Relaxed surfaces of LaPt2Zn4 (P42/mnm)

Miller indices refer to the conventional cell with roughly a = 7.7 Å, c = 4.3 Å. A slab's termination, or an adsorbate's site, needn't be the most stable one. Unless it was free, the lattice is the bulk crystal's, which may come from another functional.

A (221) slab (20 La, 40 Pt and 80 Zn atoms), relaxed in r2SCAN:
140
Lattice="11.3875 0 0 1.1666 19.0024 0 0 0 27.0087" pbc="T T F"
La 0.184 0.093 8.105
Pt 1.842 7.073 8.412
Pt 8.134 16.672 8.413
Zn 4.334 6.694 8.727
Zn 2.87 9.387 8.715
Zn 8.611 14.23 8.839
Zn 10.643 16.217 8.767
Zn 6.322 18.388 8.833
Zn 9.172 18.984 8.781
Zn 9.336 2.32 8.917
Zn 2.351 4.638 8.853
La 10.494 5.611 8.935
Zn 11.516 8.871 8.863
La 5.363 15.176 8.878
Zn 1.953 15.987 8.861
Zn 6.973 6.658 9.018
Zn 4.275 11.624 8.993
Pt 0.493 2.865 9.108
Zn 11.662 13.853 9.146
Pt 3.811 17.805 9.091
Zn 6.635 2.124 9.18
Zn 5.368 4.418 9.187
Pt 9.103 8.112 9.226
Zn 1.494 11.508 9.154
Pt 6.646 12.63 9.224
Pt 2.765 13.66 9.642
Pt 7.854 4.291 9.715
La 9.306 11.136 9.968
La 3.175 1.707 10.069
Pt 4.846 8.722 10.235
Pt 11.123 18.245 10.358
Zn 7.304 8.503 10.981
Zn 5.992 10.913 10.995
Pt 5.851 0.585 11.076
Zn 11.133 1.471 11.105
Pt 3.69 4.559 11.137
Pt 0.7 10.062 11.122
Pt 9.975 14.046 11.055
Zn 2.248 17.966 11.107
La 2.161 7.253 11.234
Zn 3.276 10.497 11.231
Zn 11.789 15.913 11.218
La 8.379 16.794 11.23
Zn 8.409 1.098 11.263
Zn 5.497 6.453 11.27
Zn 5.102 17.762 11.341
Zn 1.126 3.967 11.375
Zn 10.274 8.216 11.44
Zn 4.584 13.135 11.42
Zn 7.424 13.565 11.41
Zn 3.224 15.523 11.401
Zn 9.632 3.625 11.482
Zn 8.365 6.095 11.504
Pt 10.887 5.807 12.124
Pt 5.735 15.389 12.077
La 6.329 3.429 12.32
La 1.212 12.881 12.253
Pt 7.975 10.4 12.588
Pt 1.726 0.935 12.692
Zn 9.238 12.647 13.119
Zn 4.295 0.736 13.151
Zn 2.989 3.163 13.191
Zn 10.525 10.253 13.165
Zn 6.997 0.381 13.488
Pt 8.945 2.167 13.544
Zn 4.161 5.673 13.514
Pt 6.728 6.275 13.547
Zn 8.664 8.083 13.529
La 5.291 8.971 13.504
Zn 1.918 9.859 13.479
Pt 3.854 11.667 13.462
Zn 6.422 12.268 13.495
Zn 10.453 15.126 13.455
Pt 1.637 15.774 13.465
Zn 3.585 17.561 13.521
La 11.568 18.472 13.504
Zn 11.517 2.816 13.554
Zn 11.445 7.689 13.844
Zn 7.593 14.779 13.818
Zn 1.344 5.295 13.89
Zn 6.287 17.206 13.858
Pt 8.856 17.006 14.317
Pt 2.607 7.542 14.42
La 4.253 14.513 14.688
La 9.37 5.061 14.756
Pt 4.847 2.553 14.932
Pt 11.083 12.135 14.884
Zn 2.218 11.846 15.504
Zn 0.95 14.317 15.527
Zn 7.359 2.419 15.608
Zn 3.158 4.377 15.598
Zn 5.998 4.807 15.589
Zn 11.696 9.725 15.568
Zn 9.456 13.974 15.634
Zn 5.48 0.18 15.667
Zn 5.085 11.489 15.738
Zn 2.173 16.844 15.745
La 2.203 1.148 15.779
Zn 10.18 2.029 15.791
Zn 7.306 7.445 15.777
La 8.421 10.689 15.775
Pt 9.882 7.88 15.887
Pt 6.892 13.382 15.871
Zn 10.837 16.471 15.904
Pt 4.731 17.357 15.932
Zn 9.5 18.978 15.902
Pt 0.607 3.896 15.953
Zn 4.59 7.029 16.013
Zn 3.278 9.439 16.028
Pt 12.014 18.7 16.651
Pt 5.736 9.219 16.774
La 7.407 16.234 16.939
La 1.276 6.806 17.04
Pt 2.729 13.651 17.294
Pt 7.817 4.282 17.367
Pt 3.936 5.311 17.784
Pt 1.479 9.83 17.783
Zn 5.214 13.523 17.821
Zn 3.947 15.818 17.828
Pt 6.771 0.137 17.918
Zn 10.307 4.089 17.863
Zn 9.088 6.433 17.855
Pt 10.089 15.077 17.901
Zn 6.307 6.318 18.016
Zn 3.609 11.284 17.99
Zn 8.629 1.954 18.147
La 5.22 2.766 18.131
Zn 10.454 9.071 18.146
La 11.475 12.33 18.074
Zn 1.246 15.622 18.091
Zn 11.326 1.725 18.242
Zn 1.972 3.712 18.17
Zn 8.231 13.304 18.156
Zn 2.577 17.961 18.228
Zn 5.426 18.556 18.175
Zn 7.712 8.555 18.293
Zn 6.248 11.247 18.282
Pt 2.449 1.269 18.595
Pt 8.74 10.869 18.597
La 10.398 17.849 18.904
